Relaxed structures from a DFT study of gaseous Nb(vinyl)Cl4; name: tetrachloro(vinyl)niobium

They can include metastable forms and fragments. An ion may have rearranged or come apart. Learned potentials proposed many of the starting structures.

The neutral form of Nb(vinyl)Cl4 (2 C, 4 Cl, 3 H and 1 Nb atoms, singlet), relaxed in ωB97X-D3(BJ):
10
pbc="F F F"
Nb 0.063 -0.25 1.23
C -0.258 0.637 -1.653
C 0.36 -0.237 -0.864
H -0.811 1.487 -1.266
H -0.243 0.527 -2.735
H 0.89 -1.081 -1.298
Cl -2.007 0.201 2.023
Cl -0.435 -2.463 0.81
Cl 1.778 -0.79 2.6
Cl 0.664 1.969 1.153

The cation of Nb(vinyl)Cl4 (2 C, 4 Cl, 3 H and 1 Nb atoms, charge +1, doublet), relaxed in ωB97X-D3(BJ):
10
pbc="F F F"
Nb 0.241 0.259 1.089
C -0.928 -0.08 -0.995
C 0.381 -0.43 -1.142
H -1.67 -0.789 -0.63
H -1.286 0.838 -1.448
H 1.133 0.091 -1.722
Cl -1.082 2.009 1.427
Cl 0.906 -1.883 -0.359
Cl 0.014 -1.144 2.806
Cl 2.29 1.129 0.974

The anion of Nb(vinyl)Cl4 (2 C, 4 Cl, 3 H and 1 Nb atoms, charge -1, doublet), relaxed in ωB97X-D3(BJ):
10
pbc="F F F"
Nb 0.023 -0.265 1.222
C -0.164 0.686 -1.66
C 0.301 -0.291 -0.878
H -0.527 1.623 -1.246
H -0.209 0.588 -2.746
H 0.652 -1.207 -1.357
Cl -2.167 0.134 1.918
Cl -0.414 -2.634 1.051
Cl 1.998 -0.729 2.375
Cl 0.508 2.096 1.322

The neutral form of Nb(vinyl)Cl3 (2 C, 3 Cl, 3 H and 1 Nb atoms, doublet), relaxed in ωB97X-D3(BJ):
9
pbc="F F F"
Nb 1.24 0.145 0.583
C -1.316 -0.087 -0.929
C -0.798 -0.216 0.296
H -2.368 -0.275 -1.138
H -0.709 0.21 -1.78
H -1.456 -0.518 1.114
Cl 1.182 1.93 1.988
Cl 2.256 0.712 -1.385
Cl 1.969 -1.901 1.252

The cation of Nb(vinyl)Cl3 (2 C, 3 Cl, 3 H and 1 Nb atoms, charge +1, singlet), relaxed in ωB97X-D3(BJ):
9
pbc="F F F"
Nb -0.648 0.172 0.871
C 0.813 -0.517 -1.001
C 0.384 0.726 -0.772
H 1.455 -0.827 -1.822
H 0.546 -1.377 -0.355
H 0.609 1.603 -1.365
Cl -2.29 -1.235 0.39
Cl -1.553 2.038 1.582
Cl 0.683 -0.584 2.472

The anion of Nb(vinyl)Cl3 (2 C, 3 Cl, 3 H and 1 Nb atoms, charge -1, triplet), relaxed in ωB97X-D3(BJ):
9
pbc="F F F"
Nb 1.27 0.142 0.587
C -1.402 -0.087 -0.991
C -0.8 -0.211 0.202
H -2.468 -0.272 -1.141
H -0.845 0.21 -1.879
H -1.456 -0.514 1.029
Cl 1.298 1.893 2.205
Cl 2.297 0.748 -1.478
Cl 2.107 -1.909 1.466
